Relaxed structures: Im-3m Cr(100) on Pm-3m BaMoO3(100)

2 cells of Cr(100) on 1 of BaMoO3(100), with [01-1] along [010]; the film is strained by −3.4% and −3.4% in the plane and +3.8% along its normal. The learned potential PET-MAD placed the film on the substrate, for up to three pairs of terminations. DFT then relaxed up to 6 Å on each side of the interface, with the rest of the substrate held and the rest of the film rigid, and the same atoms of each slab alone.

The interface (Ba3Cr16Mo3O9), relaxed in r2SCAN+rVV10:
31
Lattice="4.0299 0 0 0 4.0299 0 0 0 35.84" pbc="T T F"
O 2.015 2.011 6.593
Ba 0.002 4.027 6.674
O 0.001 2.013 8.586
Mo 2.015 2.013 8.602
O 2.018 4.027 8.585
O 2.017 2.016 10.638
Ba 4.027 4.026 10.641
O 0 2.015 12.639
O 2.015 4.029 12.639
Mo 2.015 2.014 12.654
O 2.015 2.015 14.647
Ba 4.029 0.001 14.724
O 2.014 0.002 16.661
O 4.029 2.018 16.662
Mo 2.014 2.017 16.819
Cr 2.014 0.004 18.582
Cr 4.029 2.018 18.582
Cr 4.029 0.004 20.028
Cr 2.014 2.02 20.028
Cr 2.014 0.005 21.521
Cr 4.029 2.02 21.521
Cr 4.029 0.005 23.015
Cr 2.014 2.02 23.009
Cr 2.014 0.005 24.488
Cr 4.029 2.021 24.488
Cr 4.029 0.005 26.019
Cr 2.014 2.021 26.019
Cr 2.014 0.005 27.55
Cr 4.029 2.021 27.55
Cr 4.029 0.005 29.081
Cr 2.014 2.021 29.081

The strained slab of Im-3m Cr(100) alone (Cr16), relaxed in r2SCAN+rVV10:
16
Lattice="4.0299 0 0 0 4.0299 0 0 0 24" pbc="T T F"
Cr 2.013 0.008 6.758
Cr 4.028 2.023 6.758
Cr 4.028 0.008 8.26
Cr 2.013 2.023 8.26
Cr 2.013 0.008 9.773
Cr 4.028 2.023 9.773
Cr 4.028 0.008 11.271
Cr 2.013 2.023 11.271
Cr 2.013 0.008 12.765
Cr 4.028 2.023 12.765
Cr 4.028 0.008 14.297
Cr 2.013 2.023 14.297
Cr 2.013 0.008 15.828
Cr 4.028 2.023 15.828
Cr 4.028 0.008 17.359
Cr 2.013 2.023 17.359
